Relaxed structures from a DFT study of Si on B's site next to interstitial H in BN (F-43m)

They can include metastable forms and reference structures, such as a clean host or a free molecule. Learned potentials proposed many of the starting structures, and made any amorphous part.

A periodic cell (B127HN128Si), relaxed in DD-r2SCAN (22.4% exact exchange):
257
Lattice="-7.1836 7.1836 7.1836 7.1836 -7.1836 7.1836 7.1836 7.1836 -7.1836" pbc="T T T"
B 7.191 5.38 -5.372
B 5.387 7.184 -5.377
N 4.49 4.488 -4.485
N 8.085 4.486 -4.482
N 6.287 6.284 -4.485
N 4.488 8.082 -4.486
B 3.594 3.594 -3.59
B 7.182 3.59 -3.587
B 5.387 5.387 -3.588
B 3.591 7.184 -3.588
N 4.491 2.695 -2.693
N 8.077 2.696 -2.692
N 2.701 4.498 -2.693
N 6.285 4.49 -2.692
N 4.491 6.287 -2.693
N 2.695 8.08 -2.693
N 6.284 8.08 -2.693
B 3.594 1.798 -1.796
B 7.18 1.796 -1.795
B 10.756 1.814 -1.799
B 1.809 3.606 -1.797
B 5.387 3.592 -1.795
B 8.974 3.597 -1.795
B 3.594 5.391 -1.796
B 7.182 5.388 -1.795
B 1.796 7.184 -1.796
B 5.388 7.183 -1.795
B 3.594 8.977 -1.795
B 1.804 10.767 -1.793
N 0.9 0.9 -0.896
N 8.077 0.899 -0.897
N 11.64 0.931 -0.864
N 2.696 2.696 -0.898
N 6.285 2.692 -0.899
N 9.869 2.701 -0.898
N 0.899 4.495 -0.898
N 4.489 4.49 -0.899
N 8.08 4.491 -0.899
N 2.693 6.287 -0.899
N 6.285 6.286 -0.898
N 0.898 8.08 -0.898
N 4.49 8.081 -0.899
N 2.699 9.872 -0.897
N 0.916 11.654 -0.89
B 3.594 -0.001 0.002
B 7.18 0 0
B 10.756 -0.004 0.019
B 1.799 1.797 0.002
B 5.386 1.793 -0.002
B 8.974 1.798 0.002
B 0.002 3.601 0.005
B 3.592 3.59 -0.002
B 7.181 3.59 -0.002
B 1.793 5.389 -0.003
B 5.387 5.386 -0.002
B 3.589 7.183 -0.003
B 1.797 8.977 0
B 0.006 10.764 0.006
B 0.034 -0.005 0.061
N 0.925 -0.901 0.929
N 4.491 -0.897 0.899
N 8.077 -0.897 0.9
N 11.667 -0.902 0.914
N -0.895 0.904 0.914
N 2.696 0.897 0.9
N 6.285 0.896 0.896
N 9.869 0.898 0.906
N 0.897 2.695 0.899
N 4.489 2.688 0.893
N 8.08 2.693 0.898
N -0.9 4.493 0.9
N 2.689 4.487 0.892
N 6.285 4.484 0.89
N 0.889 6.286 0.891
N 4.483 6.285 0.891
N -0.9 8.08 0.899
N 2.691 8.081 0.895
N 0.9 9.872 0.903
N -0.895 11.645 0.929
B 3.594 -1.794 1.798
B 7.182 -1.791 1.794
B 10.77 -1.798 1.805
B 1.809 -0.002 1.811
B 5.387 0 1.796
B 8.974 0 1.802
B 0.002 1.801 1.805
B 3.592 1.794 1.794
B 7.181 1.794 1.795
B 10.773 1.798 1.801
B -1.797 3.597 1.801
B 1.794 3.59 1.794
B 5.385 3.583 1.788
B 8.978 3.593 1.798
B -0.005 5.389 1.794
B 3.585 5.381 1.785
B 7.184 5.387 1.78
B -1.797 7.184 1.796
B 1.781 7.182 1.782
B 5.387 7.183 1.779
B -0.002 8.976 1.798
B 3.59 8.981 1.793
B -1.795 10.761 1.811
B 1.797 10.774 1.798
N 6.285 6.286 2.641
N 4.49 -2.689 2.692
N 8.085 -2.686 2.691
N 2.701 -0.898 2.703
N 6.285 -0.896 2.694
N 9.875 -0.897 2.698
N 0.899 0.898 2.699
N 4.489 0.896 2.694
N 8.08 0.897 2.695
N -0.9 2.696 2.698
N 2.689 2.688 2.691
N 6.285 2.686 2.688
N 9.877 2.693 2.695
N -2.693 4.491 2.695
N 0.89 4.486 2.691
N 4.481 4.471 2.675
N 8.081 4.489 2.694
N -0.9 6.286 2.694
N 2.662 6.283 2.666
N -2.693 8.081 2.694
N 0.893 8.081 2.692
N 4.487 8.084 2.692
N -0.899 9.87 2.703
N 2.692 9.879 2.694
B 3.586 -3.583 3.59
B 7.191 -3.576 3.584
B 1.797 -1.795 3.597
B 5.387 -1.793 3.591
B 8.981 -1.791 3.593
B 0 0 3.596
B 3.594 0 3.595
B 7.182 0.001 3.593
B -1.797 1.796 3.595
B 1.793 1.793 3.594
B 5.387 1.793 3.59
B 8.981 1.794 3.594
B -3.59 3.59 3.594
B -0.005 3.59 3.593
B 3.585 3.581 3.586
B 7.184 3.576 3.591
B -1.798 5.388 3.593
B 1.78 5.38 3.584
B 5.384 5.374 3.578
B -3.59 7.184 3.59
B -0.004 7.183 3.591
B 3.53 7.179 3.557
B -1.796 8.976 3.595
B 1.786 8.985 3.59
N 4.322 6.211 4.415
N 4.483 -4.474 4.486
N 8.109 -4.459 4.487
N 2.692 -2.69 4.491
N 6.287 -2.689 4.488
N 0.897 -0.898 4.492
N 4.491 -0.897 4.491
N 8.081 -0.896 4.49
N 2.693 0.896 4.491
N 6.285 0.897 4.49
N -2.693 2.692 4.491
N 0.889 2.686 4.49
N 4.483 2.686 4.489
N 8.087 2.686 4.49
N 6.285 4.437 4.491
N -4.482 4.484 4.49
N -0.9 4.49 4.49
N 2.662 4.462 4.487
N -2.694 6.286 4.49
N 0.893 6.284 4.488
H 6.278 6.292 4.497
N -4.483 8.087 4.489
N -0.9 8.08 4.491
N 2.678 8.088 4.486
Si 5.469 7.102 5.306
B 7.218 -5.327 5.383
B 5.387 -3.581 5.389
B 3.591 -1.793 5.388
B 7.184 -1.793 5.388
B 1.796 0 5.388
B 5.388 0.001 5.387
B -0.004 1.793 5.388
B 3.589 1.793 5.387
B 7.185 1.793 5.389
B -1.797 3.592 5.388
B 1.781 3.578 5.386
B 5.387 3.575 5.388
B -3.59 5.386 5.389
B -0.004 5.387 5.388
B 3.53 5.353 5.383
B 7.197 5.374 5.391
B -5.371 7.183 5.388
B -1.797 7.183 5.387
B 1.785 7.184 5.389
N 6.289 -4.474 6.292
N 4.488 -2.69 6.287
N 2.695 -0.897 6.284
N 6.284 -0.897 6.284
N 0.898 0.898 6.285
N 4.49 0.897 6.285
N -0.9 2.695 6.284
N 2.691 2.691 6.286
N 6.286 2.686 6.292
N -2.693 4.49 6.286
N 0.893 4.488 6.286
N 4.487 4.488 6.288
N -4.483 6.285 6.292
N -0.9 6.287 6.284
N 2.678 6.282 6.292
N -2.694 8.081 6.285
N 6.36 6.211 6.453
B 5.391 -5.369 7.202
B 3.59 -3.587 7.186
B 1.797 -1.794 7.182
B 5.387 -1.793 7.184
B 0.001 0.001 7.181
B 3.594 0.001 7.181
B 7.18 0 7.181
B -1.796 1.798 7.181
B 1.797 1.795 7.182
B 5.388 1.793 7.186
B -3.59 3.59 7.183
B -0.002 3.594 7.181
B 3.59 3.588 7.185
B -5.377 5.381 7.19
B -1.796 5.391 7.181
B 1.786 5.385 7.189
B 5.392 5.353 7.245
N 4.49 -4.482 8.089
N 2.694 -2.693 8.081
N 0.904 -0.898 8.074
N 4.491 -0.897 8.08
N -0.897 0.904 8.074
N 2.699 0.898 8.076
N -2.694 2.696 8.079
N 0.9 2.698 8.076
N 4.49 2.691 8.084
N -4.485 4.487 8.086
N -0.899 4.498 8.074
N 2.692 4.49 8.083
B 3.594 -1.794 8.978
B 1.804 0.002 8.972
B 0.006 1.802 8.969
B 3.594 1.795 8.978
B -1.795 3.606 8.966
B 1.797 3.594 8.978
N -0.895 2.725 9.85
N 2.701 -0.898 9.872
N 0.916 0.906 9.859
N 2.699 2.698 9.875
B -1.792 1.857 10.741
B 1.811 -1.797 10.775
B 0.013 0.003 10.762
B 1.806 1.802 10.769
N -0.824 1.065 11.599
N 0.95 -0.897 11.674

A periodic cell (B127HN128Si, charge +2), relaxed in r2SCAN:
257
Lattice="-7.2192 7.2192 7.2192 7.2192 -7.2192 7.2192 7.2192 7.2192 -7.2192" pbc="T T T"
B 5.425 7.23 -5.413
N 4.516 4.515 -4.509
N 6.319 6.316 -4.514
N 4.514 8.126 -4.51
B 3.649 3.617 -3.568
B 7.22 3.609 -3.607
B 10.802 3.608 -3.585
B 5.425 5.42 -3.602
B 9.019 5.408 -3.61
B 3.617 7.233 -3.599
B 7.224 7.207 -3.623
N 4.524 2.708 -2.693
N 8.117 2.706 -2.704
N 11.722 2.704 -2.699
N 2.708 4.517 -2.701
N 6.318 4.513 -2.704
N 9.914 4.509 -2.695
N 4.514 6.321 -2.703
N 8.122 6.308 -2.714
N 2.711 8.128 -2.701
N 6.318 8.11 -2.722
B 3.61 1.804 -1.795
B 7.216 1.808 -1.803
B 10.82 1.803 -1.799
B 1.803 3.612 -1.792
B 5.423 3.612 -1.793
B 9.016 3.607 -1.798
B 3.616 5.423 -1.792
B 7.221 5.409 -1.804
B 1.809 7.234 -1.789
B 5.415 7.216 -1.802
B 3.608 9.032 -1.801
B 1.804 10.832 -1.803
N 4.51 0.903 -0.901
N 8.116 0.902 -0.901
N 11.727 0.902 -0.9
N 2.705 2.709 -0.902
N 6.318 2.709 -0.898
N 9.921 2.705 -0.898
N 0.902 4.514 -0.9
N 4.513 4.514 -0.899
N 8.118 4.511 -0.898
N 2.71 6.322 -0.897
N 6.316 6.315 -0.902
N 0.905 8.128 -0.895
N 4.515 8.128 -0.898
N 2.709 9.931 -0.899
N 0.902 11.732 -0.902
B 0 0 0.002
B 3.595 0.011 0.001
B 7.209 0.012 -0.003
B 10.83 0.011 0.001
B 1.8 1.807 0.001
B 5.412 1.81 0
B 9.02 1.808 0.003
B 12.631 1.805 0.004
B -0.002 3.609 0.003
B 3.609 3.612 0.002
B 7.219 3.61 0.004
B 10.824 3.607 0.004
B 1.806 5.417 0.005
B 5.413 5.412 0.005
B 9.024 5.407 0.001
B 0.004 7.221 0.003
B 3.607 7.22 0.007
B 7.217 7.197 -0.005
B 1.805 9.028 0.005
B 5.403 9.012 0.011
B 0.003 10.83 0.001
B 3.602 10.833 0.003
B 1.801 12.633 0.001
N 4.49 -0.883 0.908
N 8.108 -0.902 0.908
N 11.745 -0.887 0.903
N -0.9 0.906 0.903
N 2.701 0.908 0.9
N 6.312 0.906 0.904
N 9.924 0.903 0.905
N 0.901 2.709 0.901
N 4.511 2.709 0.901
N 8.121 2.708 0.905
N 11.729 2.707 0.905
N -0.903 4.511 0.902
N 2.706 4.512 0.903
N 6.316 4.513 0.904
N 9.924 4.511 0.904
N 0.903 6.317 0.903
N 4.508 6.315 0.906
N 8.12 6.316 0.902
N -0.9 8.121 0.902
N 2.707 8.124 0.907
N 6.302 8.108 0.9
N 0.902 9.928 0.905
N -0.902 11.732 0.903
N 2.704 11.733 0.906
N 0.901 13.535 0.902
B 3.586 -1.796 1.814
B 10.873 -1.76 1.813
B 1.801 0 1.8
B 5.395 0.03 1.813
B 9.026 0.016 1.812
B 0.001 1.806 1.8
B 3.607 1.81 1.799
B 7.219 1.812 1.806
B 10.828 1.81 1.807
B 1.805 3.61 1.799
B 5.416 3.61 1.803
B 9.023 3.61 1.806
B 0 5.414 1.801
B 3.606 5.412 1.805
B 7.216 5.409 1.807
B -1.795 7.21 1.802
B 1.802 7.22 1.806
B 5.398 7.204 1.812
B 0.002 9.024 1.805
B 3.599 9.021 1.813
B -1.792 10.83 1.806
B 1.8 10.828 1.808
B 0.003 12.632 1.804
B 7.165 -1.698 1.873
N 4.47 -2.699 2.749
N 2.7 -0.9 2.709
N 9.928 -0.895 2.712
N 6.292 -0.849 2.749
N 0.903 0.899 2.701
N 4.505 0.913 2.708
N 8.122 0.908 2.713
N -0.902 2.708 2.705
N 2.71 2.707 2.7
N 6.319 2.709 2.707
N 9.926 2.71 2.709
N 0.903 4.511 2.704
N 4.514 4.511 2.704
N 8.121 4.513 2.707
N -0.901 6.314 2.705
N 2.704 6.316 2.708
N 6.313 6.315 2.709
N -2.695 8.108 2.707
N 0.899 8.121 2.708
N 4.506 8.12 2.711
N -0.903 9.926 2.708
N 2.701 9.925 2.713
N 0.901 11.729 2.707
N 8.041 -2.634 2.773
B 5.391 -1.791 3.64
B 3.608 -0.001 3.606
B 7.216 0.032 3.635
B -1.806 1.809 3.602
B 1.817 1.793 3.586
B 5.418 1.811 3.608
B 9.027 1.813 3.614
B -0.001 3.61 3.591
B 3.621 3.606 3.594
B 7.222 3.611 3.609
B -1.81 5.418 3.599
B 1.802 5.416 3.6
B 5.414 5.411 3.61
B 9.02 5.413 3.61
B -3.61 7.211 3.611
B -0.003 7.22 3.605
B 3.602 7.217 3.612
B 7.208 7.21 3.617
B -1.796 9.022 3.613
B 1.798 9.024 3.612
B 5.396 9.014 3.624
B 7.174 -3.609 3.659
B 9.031 -1.758 3.657
N 8.115 -4.511 4.517
N 6.297 -2.704 4.533
N 4.505 -0.898 4.523
N 8.122 -0.883 4.533
N 2.713 0.896 4.504
N 6.318 0.916 4.524
N -2.707 2.712 4.51
N 0.915 2.694 4.489
N 4.519 2.707 4.505
N 8.124 2.711 4.514
N -4.513 4.515 4.513
N -0.904 4.512 4.503
N 2.718 4.51 4.498
N 6.32 4.512 4.509
N -2.709 6.316 4.511
N 0.897 6.314 4.511
N 4.51 6.316 4.512
N 8.118 6.317 4.512
N -4.516 8.109 4.524
N -0.904 8.12 4.514
N 2.701 8.121 4.513
N 6.311 8.121 4.515
B 7.21 -5.42 5.426
B 5.4 -3.613 5.431
B 3.605 -1.812 5.421
B 7.217 -1.799 5.431
B 1.816 -0.028 5.393
B 5.419 0.001 5.419
B 0.021 1.749 5.35
B 3.634 1.789 5.393
B 7.224 1.813 5.421
B -1.817 3.622 5.387
B 1.856 3.587 5.351
B 5.429 3.609 5.403
B -3.616 5.418 5.412
B -0.018 5.421 5.388
B 3.617 5.417 5.404
B 7.219 5.413 5.415
B -5.42 7.211 5.424
B -1.811 7.224 5.41
B 1.798 7.229 5.407
B 5.41 7.217 5.419
N 8.118 -6.317 6.318
N 6.312 -4.513 6.321
N 4.506 -2.71 6.323
N 2.709 -0.91 6.316
N 6.318 -0.901 6.321
N 0.914 0.872 6.29
N 4.519 0.899 6.315
N -0.903 2.687 6.271
N 2.728 2.694 6.297
N 6.32 2.71 6.318
N -2.703 4.512 6.321
N 0.917 4.493 6.282
N 4.528 4.513 6.301
N -4.515 6.315 6.319
N -0.905 6.31 6.321
N 2.7 6.325 6.305
N 6.317 6.318 6.317
B 0.217 3.358 6.878
B 5.415 -1.809 7.221
B 3.625 -0.02 7.21
B 1.859 1.722 7.155
B 5.428 1.799 7.214
B 3.661 3.605 7.177
B 5.427 5.419 7.217
B -1.849 5.454 7.214
B 1.81 5.451 7.193
N 0.859 2.631 8.018
H -0.403 3.969 7.976
N 4.515 -0.907 8.12
N 2.718 0.889 8.116
N -2.706 2.719 8.129
N 4.517 2.706 8.119
N 2.777 4.579 8.05
N -1.046 4.652 8.284
B 5.412 -3.608 9.021
B 3.608 -1.808 9.021
B 1.802 -0.014 9.023
B -0.055 1.757 9.028
B 3.653 1.766 9.02
Si 1.813 3.622 9.028
B -1.889 3.625 9.097
N 4.51 -2.706 9.924
N 2.704 -0.901 9.925
N 0.895 0.906 9.921
N -0.916 2.716 9.928
N 2.769 2.639 9.99
B 3.605 -3.605 10.825
B 1.796 1.768 10.87

A periodic cell (B127HN128Si), relaxed in r2SCAN:
257
Lattice="-7.2192 7.2192 7.2192 7.2192 -7.2192 7.2192 7.2192 7.2192 -7.2192" pbc="T T T"
B 7.226 5.407 -5.398
B 5.413 7.22 -5.403
N 4.512 4.51 -4.507
N 8.124 4.509 -4.504
N 6.318 6.315 -4.507
N 4.511 8.122 -4.508
B 3.612 3.612 -3.608
B 7.217 3.608 -3.605
B 5.414 5.414 -3.606
B 3.609 7.219 -3.606
N 4.513 2.708 -2.706
N 8.117 2.709 -2.706
N 2.714 4.52 -2.706
N 6.316 4.512 -2.705
N 4.513 6.318 -2.706
N 2.708 8.12 -2.706
N 6.315 8.12 -2.706
B 3.612 1.807 -1.805
B 7.215 1.805 -1.804
B 10.809 1.824 -1.808
B 1.818 3.624 -1.806
B 5.414 3.609 -1.804
B 9.018 3.615 -1.804
B 3.612 5.418 -1.805
B 7.218 5.415 -1.803
B 1.804 7.219 -1.804
B 5.414 7.219 -1.804
B 3.612 9.021 -1.804
B 1.813 10.82 -1.802
N 0.904 0.904 -0.9
N 8.117 0.903 -0.901
N 11.696 0.937 -0.868
N 2.709 2.709 -0.903
N 6.316 2.705 -0.904
N 9.918 2.715 -0.902
N 0.904 4.517 -0.903
N 4.512 4.512 -0.904
N 8.12 4.513 -0.903
N 2.706 6.318 -0.904
N 6.316 6.317 -0.903
N 0.902 8.12 -0.902
N 4.513 8.12 -0.903
N 2.712 9.921 -0.902
N 0.921 11.712 -0.894
B 3.612 -0.001 0.002
B 7.215 0 0
B 10.809 -0.004 0.019
B 1.808 1.806 0.002
B 5.413 1.802 -0.002
B 9.018 1.807 0.002
B 0.002 3.619 0.005
B 3.609 3.608 -0.002
B 7.217 3.608 -0.002
B 1.802 5.416 -0.003
B 5.413 5.412 -0.002
B 3.607 7.218 -0.003
B 1.806 9.022 0
B 0.006 10.817 0.006
B 0.034 -0.005 0.062
N 0.93 -0.905 0.934
N 4.513 -0.901 0.903
N 8.117 -0.901 0.904
N 11.724 -0.906 0.918
N -0.899 0.909 0.918
N 2.709 0.902 0.905
N 6.316 0.901 0.901
N 9.918 0.902 0.91
N 0.902 2.708 0.904
N 4.511 2.701 0.897
N 8.12 2.707 0.902
N -0.904 4.516 0.904
N 2.702 4.509 0.897
N 6.316 4.506 0.895
N 0.893 6.317 0.895
N 4.506 6.316 0.895
N -0.904 8.12 0.903
N 2.705 8.121 0.9
N 0.905 9.921 0.907
N -0.9 11.703 0.934
B 3.612 -1.803 1.807
B 7.217 -1.8 1.803
B 10.823 -1.807 1.814
B 1.818 -0.002 1.819
B 5.414 0 1.805
B 9.018 0 1.811
B 0.002 1.81 1.814
B 3.609 1.802 1.803
B 7.217 1.802 1.803
B 10.826 1.807 1.81
B -1.806 3.615 1.811
B 1.802 3.608 1.803
B 5.411 3.601 1.797
B 9.022 3.611 1.807
B -0.005 5.416 1.803
B 3.603 5.408 1.794
B 7.22 5.413 1.789
B -1.806 7.219 1.805
B 1.79 7.217 1.791
B 5.414 7.219 1.787
B -0.002 9.021 1.807
B 3.608 9.025 1.802
B -1.803 10.815 1.819
B 1.806 10.827 1.807
N 4.512 -2.702 2.706
N 8.124 -2.699 2.704
N 2.714 -0.902 2.716
N 6.316 -0.901 2.708
N 9.924 -0.901 2.711
N 0.904 0.902 2.712
N 4.512 0.901 2.707
N 8.12 0.901 2.709
N -0.904 2.709 2.711
N 2.702 2.701 2.705
N 6.316 2.699 2.701
N 9.926 2.707 2.708
N -2.707 4.513 2.709
N 0.894 4.509 2.704
N 4.504 4.493 2.688
N 8.121 4.512 2.707
N -0.904 6.317 2.708
N 2.676 6.314 2.679
N 6.316 6.317 2.653
N -2.706 8.121 2.707
N 0.897 8.121 2.706
N 4.51 8.123 2.705
N -0.903 9.919 2.716
N 2.705 9.928 2.708
B 3.604 -3.601 3.608
B 7.226 -3.594 3.602
B 1.806 -1.804 3.614
B 5.414 -1.801 3.609
B 9.025 -1.8 3.611
B 0 0 3.613
B 3.612 0 3.613
B 7.218 0.001 3.611
B -1.806 1.805 3.613
B 1.802 1.802 3.611
B 5.413 1.802 3.608
B 9.025 1.802 3.612
B -3.608 3.608 3.612
B -0.005 3.608 3.611
B 3.603 3.598 3.603
B 7.22 3.593 3.609
B -1.806 5.415 3.611
B 1.788 5.407 3.602
B 5.411 5.401 3.596
B -3.607 7.22 3.608
B -0.004 7.219 3.609
B 3.548 7.214 3.575
B -1.805 9.021 3.613
B 1.795 9.029 3.608
N 4.343 6.242 4.437
N 4.505 -4.496 4.509
N 8.149 -4.481 4.509
N 2.705 -2.704 4.514
N 6.318 -2.703 4.511
N 0.902 -0.902 4.514
N 4.513 -0.901 4.513
N 8.121 -0.901 4.513
N 2.706 0.901 4.513
N 6.316 0.902 4.512
N -2.706 2.705 4.513
N 0.893 2.7 4.513
N 4.506 2.699 4.511
N 8.127 2.699 4.512
N -4.504 4.506 4.512
N -0.904 4.512 4.513
N 2.676 4.484 4.509
N 6.316 4.457 4.513
N -2.707 6.317 4.512
N 0.897 6.315 4.511
H 6.311 6.322 4.518
N -4.505 8.127 4.511
N -0.904 8.12 4.513
N 2.691 8.128 4.509
Si 5.495 7.138 5.333
B 7.253 -5.353 5.41
B 5.413 -3.599 5.415
B 3.609 -1.802 5.415
B 7.219 -1.801 5.414
B 1.804 0 5.415
B 5.414 0.001 5.414
B -0.004 1.802 5.414
B 3.607 1.802 5.414
B 7.221 1.802 5.415
B -1.806 3.609 5.415
B 1.79 3.595 5.413
B 5.414 3.592 5.414
B -3.607 5.412 5.415
B -0.004 5.414 5.414
B 3.548 5.38 5.41
B 7.232 5.401 5.417
B -5.397 7.219 5.414
B -1.806 7.219 5.414
B 1.793 7.22 5.415
N 6.32 -4.496 6.323
N 4.511 -2.704 6.318
N 2.708 -0.902 6.315
N 6.315 -0.901 6.315
N 0.902 0.902 6.316
N 4.513 0.901 6.316
N -0.904 2.708 6.315
N 2.705 2.704 6.317
N 6.317 2.699 6.323
N -2.706 4.512 6.317
N 0.897 4.51 6.317
N 4.51 4.51 6.319
N -4.505 6.316 6.323
N -0.904 6.318 6.315
N 2.691 6.313 6.323
N -2.707 8.12 6.316
N 6.391 6.242 6.486
B 5.417 -5.395 7.238
B 3.607 -3.604 7.221
B 1.806 -1.803 7.217
B 5.414 -1.802 7.219
B 0.002 0.001 7.217
B 3.612 0.001 7.217
B 7.215 0 7.216
B -1.804 1.807 7.216
B 1.806 1.804 7.217
B 5.415 1.802 7.221
B -3.608 3.608 7.219
B -0.002 3.612 7.216
B 3.608 3.606 7.221
B -5.404 5.408 7.226
B -1.805 5.418 7.216
B 1.795 5.412 7.225
B 5.419 5.38 7.281
N 4.512 -4.504 8.13
N 2.707 -2.706 8.121
N 0.908 -0.902 8.114
N 4.513 -0.902 8.12
N -0.902 0.908 8.114
N 2.712 0.903 8.116
N -2.707 2.709 8.119
N 0.905 2.711 8.116
N 4.512 2.704 8.124
N -4.507 4.509 8.126
N -0.903 4.52 8.114
N 2.705 4.512 8.123
B 3.611 -1.803 9.023
B 1.813 0.003 9.016
B 0.006 1.811 9.013
B 3.611 1.804 9.022
B -1.803 3.624 9.01
B 1.806 3.611 9.022
N 2.715 -0.902 9.92
N 0.921 0.91 9.908
N -0.9 2.738 9.899
N 2.712 2.711 9.924
B 1.821 -1.806 10.828
B 0.013 0.002 10.815
B 1.816 1.811 10.823
B -1.8 1.866 10.795
N 0.956 -0.902 11.732
N -0.828 1.071 11.657
